Relaxed crystal structures

AgCuCdSiS4 (I-4), relaxed in r2SCAN:
{"group": "I-4", "cell": {"a": 5.555, "c": 10.663}, "sites": [["Ag", "2a", 0, 0, 0], ["Cu", "2b", 0, 0, 0.5], ["Cd", "2c", 0, 0.5, 0.25], ["Si", "2d", 0, 0.5, 0.75], ["S", "8g", 0.1992, 0.2644, 0.6291]]}

Ag2MgSiSe3S (Pc), relaxed in r2SCAN:
{"group": "Pn", "cell": {"a": 8.223, "b": 7.032, "c": 6.717, "beta": 89.98}, "sites": [["Ag", "2a", 0.742, 0.1889, 0.003], ["Ag", "2a", 0.0144, 0.3702, 0.519], ["Mg", "2a", 0.2541, 0.186, 0.0184], ["Si", "2a", 0.0027, 0.6834, 0.0085], ["S", "2a", -0.006, 0.6929, 0.6904], ["Se", "2a", 0.0034, 0.3781, 0.1241], ["Se", "2a", 0.2355, 0.829, 0.1138], ["Se", "2a", 0.7761, 0.8274, 0.1337]]}

AgCuCdSiS4 (Pc), relaxed in r2SCAN:
{"group": "Pn", "cell": {"a": 7.866, "b": 6.566, "c": 6.397, "beta": 89.87}, "sites": [["Cd", "2a", 0.75, 0.1767, 0], ["Ag", "2a", -0.0062, 0.349, 0.502], ["Cu", "2a", 0.2431, 0.1811, -0.0024], ["Si", "2a", -0.004, 0.6828, 0.0057], ["S", "2a", 0.9781, 0.702, 0.6729], ["S", "2a", 0.0144, 0.3723, 0.1059], ["S", "2a", 0.2189, 0.8443, 0.1035], ["S", "2a", 0.7722, 0.8133, 0.1411]]}

Ag2BeSiS4 (Pc), relaxed in r2SCAN:
{"group": "Pn", "cell": {"a": 7.834, "b": 6.289, "c": 6.245, "beta": 90.02}, "sites": [["Ag", "2a", 0.75, 0.1763, 0], ["Ag", "2a", 0.0032, 0.3351, 0.5015], ["Be", "2a", 0.25, 0.1881, 0.0096], ["Si", "2a", 0.0009, 0.6864, 0.0091], ["S", "2a", 0.9715, 0.7073, 0.6684], ["S", "2a", 0.0299, 0.3591, 0.0992], ["S", "2a", 0.2241, 0.8615, 0.0994], ["S", "2a", 0.7798, 0.8026, 0.1683]]}
